Relaxed crystal structures

BaNi2Fe2N4 (Cmmm), relaxed in r2SCAN:
{"group": "Cmmm", "cell": {"a": 5.701, "b": 7.083, "c": 7.098}, "sites": [["Ba", "2a", 0, 0, 0], ["Ni", "4f", 0.25, 0.25, 0.5], ["Fe", "4l", 0, 0.5, 0.332], ["N", "4h", 0.2533, 0, 0.5], ["N", "4l", 0, 0.5, 0.0867]]}

BaNi2Fe2N4 (P4/nbm), relaxed in r2SCAN:
{"group": "P4/nbm", "origin": 2, "cell": {"a": 7.217, "c": 5.008}, "sites": [["Ba", "2a", 0.25, 0.25, 0], ["Fe", "2c", 0.75, 0.25, 0], ["Fe", "2d", 0.75, 0.25, 0.5], ["Ni", "4f", 0, 0, 0.5], ["N", "8m", 0.1149, 0.8851, 0.245]]}

BaNi2Fe2N4 (P21/m), relaxed in r2SCAN:
{"group": "P2_1/m", "cell": {"a": 4.194, "b": 5.696, "c": 38.837, "beta": 88.26}, "sites": [["Ba", "2e", 0.4879, 0.75, 0.0394], ["Ba", "2e", -0.0703, 0.25, 0.123], ["Ba", "2e", -0.0913, 0.75, 0.2018], ["Ba", "2e", 0.4335, 0.25, 0.2853], ["Fe", "2e", -0.0138, 0.25, 0.0285], ["Fe", "2e", 0.4238, 0.75, 0.1341], ["Fe", "2e", 0.4106, 0.25, 0.1907], ["Fe", "2e", -0.0436, 0.75, 0.2945], ["Fe", "2e", 0.8447, 0.25, 0.3514], ["Fe", "2e", 0.8237, 0.75, 0.3548], ["Fe", "2e", 0.2277, 0.25, 0.4255], ["Fe", "2e", 0.2217, 0.75, 0.4227], ["Ni", "4f", 0.312, -0.0155, 0.3659], ["Ni", "4f", 0.7194, -0.0014, 0.4079], ["Ni", "2e", 0.7255, 0.25, 0.466], ["Ni", "2e", 0.7256, 0.75, 0.4654], ["Ni", "4f", 0.2606, -0.0018, 0.4819], ["N", "2a", 0, 0, 0], ["N", "2e", 0.3308, 0.25, 0.0588], ["N", "2e", 0.6246, 0.25, 0.0569], ["N", "2e", 0.0757, 0.75, 0.1022], ["N", "2e", 0.7848, 0.75, 0.1073], ["N", "4f", 0.3825, 0, 0.1624], ["N", "2e", 0.0435, 0.25, 0.2232], ["N", "2e", 0.757, 0.25, 0.2173], ["N", "2e", 0.3235, 0.75, 0.2629], ["N", "2e", 0.6076, 0.75, 0.2696], ["N", "4f", 0.0094, -0.0048, 0.3281], ["N", "2e", 0.5066, 0.25, 0.3851], ["N", "4f", -0.0155, -0.0016, 0.446]]}

BaNi2Fe2N4 (P-1), relaxed in r2SCAN:
{"group": "P-1", "cell": {"a": 3.92, "b": 5.608, "c": 42.347, "alpha": 87.66, "beta": 87.13, "gamma": 90.01}, "sites": [["Ba", "2i", 0.4784, 0.7382, 0.0383], ["Ba", "2i", 0.8431, 0.2142, 0.116], ["Ba", "2i", 0.7977, 0.6909, 0.1913], ["Ba", "2i", 0.3612, 0.1649, 0.2745], ["Fe", "2i", 0.9691, 0.2419, 0.0264], ["Fe", "2i", 0.3413, 0.7105, 0.1279], ["Fe", "2i", 0.3141, 0.1942, 0.1807], ["Fe", "2i", 0.839, 0.6638, 0.2789], ["Fe", "2i", 0.8321, 0.145, 0.3375], ["Fe", "2i", 0.8499, 0.643, 0.3367], ["Fe", "2i", 0.8064, 0.1312, 0.3975], ["Fe", "2i", 0.7725, 0.6153, 0.4589], ["Ni", "2i", 0.3243, 0.8864, 0.3698], ["Ni", "2i", 0.3257, 0.3977, 0.3689], ["Ni", "2i", 0.8085, 0.6272, 0.3981], ["Ni", "2i", 0.2883, 0.8859, 0.4274], ["Ni", "2i", 0.2888, 0.356, 0.4268], ["Ni", "2i", 0.7723, 0.1244, 0.4578], ["Ni", "2i", 0.2584, 0.8363, 0.4845], ["Ni", "2i", 0.2581, 0.3791, 0.4853], ["N", "1a", 0, 0, 0], ["N", "1c", 0, 0.5, 0], ["N", "2i", 0.2924, 0.232, 0.0583], ["N", "2i", 0.6025, 0.2335, 0.0532], ["N", "2i", 0.0168, 0.7206, 0.0951], ["N", "2i", 0.7101, 0.7185, 0.1021], ["N", "2i", 0.2866, 0.9526, 0.1542], ["N", "2i", 0.2867, 0.4521, 0.1542], ["N", "2i", -0.048, 0.1839, 0.2139], ["N", "2i", 0.6551, 0.1862, 0.2066], ["N", "2i", 0.1988, 0.6741, 0.247], ["N", "2i", 0.4958, 0.672, 0.2537], ["N", "2i", 0.8539, 0.8942, 0.308], ["N", "2i", 0.8541, 0.4133, 0.3076], ["N", "2i", 0.3317, 0.1481, 0.343], ["N", "2i", 0.3072, 0.6305, 0.4002], ["N", "2i", 0.2718, 0.1135, 0.4588]]}

BaNi2Fe2N4 (P2), relaxed in r2SCAN:
{"group": "P2", "cell": {"a": 4.221, "b": 41.791, "c": 5.955, "beta": 88.93}, "sites": [["Ba", "1a", 0, 0.2791, 0], ["Ba", "1d", 0.5, 0.3554, 0.5], ["Ba", "1c", 0.5, 0.4271, 0], ["Ba", "1b", 0, 0.5045, 0.5], ["Ba", "1a", 0, 0.5732, 0], ["Ba", "1a", 0, 0.7863, 0], ["Ba", "1b", 0, 0.8554, 0.5], ["Ba", "1c", 0.5, 0.9319, 0], ["Fe", "1a", 0, -0.0063, 0], ["Fe", "2e", 0.8162, 0.031, 0.3277], ["Fe", "1c", 0.5, 0.0887, 0], ["Fe", "1a", 0, 0.1223, 0], ["Fe", "2e", 0.3162, 0.18, 0.3277], ["Fe", "1c", 0.5, 0.2173, 0], ["Fe", "1d", 0.5, 0.2658, 0.5], ["Fe", "1a", 0, 0.3659, 0], ["Fe", "1b", 0, 0.4171, 0.5], ["Fe", "1c", 0.5, 0.5141, 0], ["Fe", "1d", 0.5, 0.5664, 0.5], ["Fe", "1d", 0.5, 0.7932, 0.5], ["Fe", "1c", 0.5, 0.8453, 0], ["Fe", "1b", 0, 0.9452, 0.5], ["Ni", "2e", 0.3135, 0.0006, 0.3418], ["Ni", "1c", 0.5, 0.0277, 0], ["Ni", "1a", 0, 0.0592, 0], ["Ni", "2e", 0.3279, 0.06, 0.3344], ["Ni", "2e", 0.8273, 0.0912, 0.3325], ["Ni", "2e", 0.3273, 0.1198, 0.3325], ["Ni", "1c", 0.5, 0.1518, 0], ["Ni", "2e", 0.828, 0.151, 0.3343], ["Ni", "1a", 0, 0.1833, 0], ["Ni", "2e", 0.8136, 0.2104, 0.3418], ["N", "2e", 0.5758, 0.2436, 0.237], ["N", "2e", 0.1443, 0.2945, 0.4887], ["N", "2e", 0.3544, 0.3389, -0.0031], ["N", "2e", -0.0001, 0.3914, 0.2503], ["N", "2e", 0.3545, 0.4442, 0.4977], ["N", "2e", 0.1458, 0.4872, 0.0022], ["N", "2e", 0.5, 0.5403, 0.2481], ["N", "2e", 0.1424, 0.5927, 0.5026], ["N", "2e", 0.3759, 0.6402, -0.0264], ["N", "2e", 0.0934, 0.6799, 0.4352], ["N", "2e", 0.3758, 0.7194, 0.9739], ["N", "2e", 0.1425, 0.7668, 0.5026], ["N", "2e", 0.5001, 0.8193, 0.2483], ["N", "2e", 0.1457, 0.8722, 0.0032], ["N", "2e", 0.3558, 0.9165, 0.5108], ["N", "2e", 1.0759, 0.9674, 0.2371]]}

BaNi2Fe2N4 (P21/m), relaxed in r2SCAN:
{"group": "P2_1/m", "cell": {"a": 4.192, "b": 5.708, "c": 38.738, "beta": 89.58}, "sites": [["Ba", "2e", 0.4986, 0.75, 0.0396], ["Ba", "2e", 0.9482, 0.25, 0.123], ["Ba", "2e", 0.9462, 0.75, 0.2021], ["Ba", "2e", 0.4758, 0.25, 0.2853], ["Fe", "2e", 0.9883, 0.25, 0.0285], ["Fe", "2e", 0.4475, 0.75, 0.1342], ["Fe", "2e", 0.4426, 0.25, 0.1908], ["Fe", "2e", 1.0122, 0.75, 0.2951], ["Fe", "2e", 0.8885, 0.25, 0.353], ["Fe", "2e", 0.8778, 0.75, 0.3544], ["Fe", "4f", 0.3635, 0.9993, 0.3694], ["Ni", "4f", 0.8248, 0.0007, 0.4143], ["Ni", "2e", 0.2888, 0.25, 0.4267], ["Ni", "2e", 0.2857, 0.75, 0.4272], ["Ni", "2e", 0.8044, 0.25, 0.4665], ["Ni", "2e", 0.8032, 0.75, 0.4665], ["Ni", "4f", 0.27, 0.0002, 0.4782], ["N", "2a", 0, 0, 0], ["N", "2e", 0.3393, 0.25, 0.0593], ["N", "2e", 0.6324, 0.25, 0.0567], ["N", "2e", 0.0926, 0.75, 0.1018], ["N", "2e", 0.8035, 0.75, 0.1075], ["N", "4f", 0.4091, 0.0002, 0.1625], ["N", "2e", 0.0827, 0.25, 0.2233], ["N", "2e", 0.7942, 0.25, 0.2175], ["N", "2e", 0.3726, 0.75, 0.2633], ["N", "2e", 0.6583, 0.75, 0.27], ["N", "4f", 0.075, 0.9968, 0.3289], ["N", "2e", 0.595, 0.25, 0.3918], ["N", "2e", 0.5891, 0.75, 0.3926], ["N", "2e", 0.5006, 0.25, 0.4999]]}

BaNi2Fe2N4 (Pm), relaxed in r2SCAN:
{"group": "Pm", "cell": {"a": 4.186, "b": 5.606, "c": 42.285, "beta": 90.64}, "sites": [["Ba", "1b", 0.5, 0.5, 0.035], ["Ba", "1a", 0.2181, 0, 0.2131], ["Ba", "1b", 0.2394, 0.5, 0.2837], ["Ba", "1a", 0.7898, 0, 0.3605], ["Ba", "1b", 0.4724, 0.5, 0.7375], ["Ba", "1a", 0.0235, 0, 0.8143], ["Ba", "1b", 0.0316, 0.5, 0.8875], ["Ba", "1a", 0.495, 0, 0.9638], ["Fe", "1a", -0.0001, 0, 0.0272], ["Fe", "1b", 0.7293, 0.5, 0.2205], ["Fe", "1a", 0.7322, 0, 0.2738], ["Fe", "1b", 0.3149, 0.5, 0.3699], ["Fe", "1a", 0.2184, 0, 0.4231], ["Fe", "1b", 0.198, 0.5, 0.4271], ["Fe", "1b", 0.5535, 0.5, 0.4799], ["Fe", "1a", 0.9453, 0, 0.5263], ["Fe", "1b", 0.3171, 0.5, 0.5718], ["Fe", "1a", 0.709, 0, 0.6182], ["Fe", "1a", 0.0645, 0, 0.6711], ["Fe", "1b", 0.044, 0.5, 0.675], ["Fe", "1a", 0.9479, 0, 0.7282], ["Fe", "1b", 0.5284, 0.5, 0.8244], ["Fe", "1a", 0.5337, 0, 0.877], ["Fe", "1b", -0.0085, 0.5, 0.9741], ["Ni", "2c", 0.7022, 0.2605, 0.4323], ["Ni", "2c", 1.0652, 0.2612, 0.4779], ["Ni", "1a", 0.5575, 0, 0.481], ["Ni", "1b", 0.9438, 0.5, 0.5251], ["Ni", "2c", 0.4413, 0.2541, 0.5264], ["Ni", "2c", 0.8211, 0.2459, 0.5718], ["Ni", "1a", 0.3186, 0, 0.573], ["Ni", "1b", 0.705, 0.5, 0.6172], ["Ni", "2c", 0.1973, 0.2387, 0.6202], ["Ni", "2c", 0.5604, 0.2394, 0.6658], ["N", "2c", -0.0428, 0.251, 0.0007], ["N", "1a", 0.3587, 0, 0.0512], ["N", "1a", 0.6432, 0, 0.0566], ["N", "1b", 0.9682, 0.5, 0.0935], ["N", "1b", 0.1538, 0.5, 0.1121], ["N", "1a", 0.5919, 0, 0.1329], ["N", "1a", 0.7871, 0, 0.1505], ["N", "1b", 0.3672, 0.5, 0.1914], ["N", "1b", 1.0827, 0.5, 0.1963], ["N", "2c", 0.6961, 0.2488, 0.2472], ["N", "1a", 0.3793, 0, 0.3034], ["N", "1a", 1.0881, 0, 0.2985], ["N", "1b", 0.6663, 0.5, 0.3411], ["N", "1b", 0.9556, 0.5, 0.3462], ["N", "2c", 0.3697, 0.2543, 0.4003], ["N", "1a", 0.9033, 0, 0.454], ["N", "1b", 0.3591, 0.5, 0.6441], ["N", "2c", 0.8927, 0.2457, 0.6979], ["N", "1a", 0.3072, 0, 0.752], ["N", "1a", 0.5966, 0, 0.757], ["N", "1b", 0.8822, 0.5, 0.7947], ["N", "1b", 0.1728, 0.5, 0.7998], ["N", "2c", 0.5658, 0.2501, 0.8507], ["N", "1a", 0.1828, 0, 0.9015], ["N", "1a", 0.8934, 0, 0.9064], ["N", "1b", 0.6318, 0.5, 0.9445], ["N", "1b", 0.3425, 0.5, 0.9497]]}

BaNi2Fe2N4 (Pm), relaxed in r2SCAN:
{"group": "Pm", "cell": {"a": 4.189, "b": 5.67, "c": 39.021, "beta": 91.5}, "sites": [["Ba", "1a", 0, 0, 0], ["Ba", "1a", 0.0333, 0, 0.3236], ["Ba", "1a", 0.4167, 0, 0.8382], ["Ba", "1a", 0.5385, 0, 0.1622], ["Ba", "1b", 0.019, 0.5, 0.0791], ["Ba", "1b", 0.4353, 0.5, 0.9173], ["Ba", "1b", 0.5574, 0.5, 0.2413], ["Ba", "1b", 0.9409, 0.5, 0.7559], ["Ni", "1a", 0.2273, 0, 0.4635], ["Ni", "1a", 0.3289, 0, 0.6844], ["Ni", "1b", 0.6455, 0.5, 0.3951], ["Ni", "1b", 0.7472, 0.5, 0.616], ["Ni", "2c", 0.1624, 0.253, 0.4031], ["Ni", "2c", 0.2201, 0.247, 0.5212], ["Ni", "2c", 0.2298, 0.2543, 0.6339], ["Ni", "2c", 0.7447, 0.2458, 0.4456], ["Ni", "2c", 0.7544, 0.253, 0.5583], ["Ni", "2c", 0.812, 0.247, 0.6764], ["Fe", "1a", 0.0556, 0, 0.2299], ["Fe", "1a", 0.2196, 0, 0.5747], ["Fe", "1a", 0.4748, 0, 0.7451], ["Fe", "1a", 0.5217, 0, 0.0678], ["Fe", "1a", 0.634, 0, 0.389], ["Fe", "1a", 0.7318, 0, 0.5058], ["Fe", "1a", 0.7436, 0, 0.6195], ["Fe", "1a", 0.929, 0, 0.906], ["Fe", "1b", 0.047, 0.5, 0.1734], ["Fe", "1b", 0.2309, 0.5, 0.46], ["Fe", "1b", 0.2427, 0.5, 0.5737], ["Fe", "1b", 0.3404, 0.5, 0.6905], ["Fe", "1b", 0.4994, 0.5, 0.3344], ["Fe", "1b", 0.5047, 0.5, 0.0113], ["Fe", "1b", 0.7549, 0.5, 0.5048], ["Fe", "1b", 0.9169, 0.5, 0.8497], ["N", "1a", 0.1246, 0, 0.7704], ["N", "1a", 0.1766, 0, 0.0949], ["N", "1a", 0.2894, 0, 0.9326], ["N", "1a", 0.4207, 0, 0.2621], ["N", "1a", 0.5803, 0, 0.938], ["N", "1a", 0.7086, 0, 0.2564], ["N", "1a", 0.8398, 0, 0.777], ["N", "1a", 0.8868, 0, 0.0994], ["N", "1a", 0.9568, 0, 0.423], ["N", "1b", 0.0176, 0.5, 0.6565], ["N", "1b", 0.1344, 0.5, 0.3025], ["N", "1b", 0.1443, 0.5, 0.9846], ["N", "1b", 0.264, 0.5, 0.8232], ["N", "1b", 0.3965, 0.5, 0.1419], ["N", "1b", 0.5512, 0.5, 0.8173], ["N", "1b", 0.6886, 0.5, 0.1462], ["N", "1b", 0.8496, 0.5, 0.3091], ["N", "1b", 0.853, 0.5, 0.9794], ["N", "2c", 0.0832, 0.25, 0.2017], ["N", "2c", 0.4684, 0.2544, 0.3667], ["N", "2c", 0.4849, 0.2468, 0.5953], ["N", "2c", 0.4895, 0.2532, 0.4843], ["N", "2c", 0.5061, 0.2456, 0.7128], ["N", "2c", 0.5445, 0.2501, 0.0395], ["N", "2c", 0.8867, 0.2499, 0.8778]]}

BaNi2Fe2N4 (C2/c), relaxed in r2SCAN:
{"group": "C2/c", "cell": {"a": 5.994, "b": 7.222, "c": 23.671, "beta": 93.55}, "sites": [["Ba", "8f", 0.0388, 0.1364, 0.4132], ["Ni", "8f", 0.2171, 0.3943, 0.1936], ["Ni", "8f", 0.244, 0.3945, 0.3062], ["Fe", "4e", 0, 0.1311, 0.25], ["Fe", "4e", 0, 0.6596, 0.25], ["Fe", "8f", 0.024, 0.3408, 0.8565], ["N", "8f", 0.0031, 0.2289, 0.5262], ["N", "8f", 0.0229, 0.2912, 0.9281], ["N", "8f", 0.233, 0.3555, 0.6922], ["N", "8f", 0.2387, 0.1445, 0.1918]]}
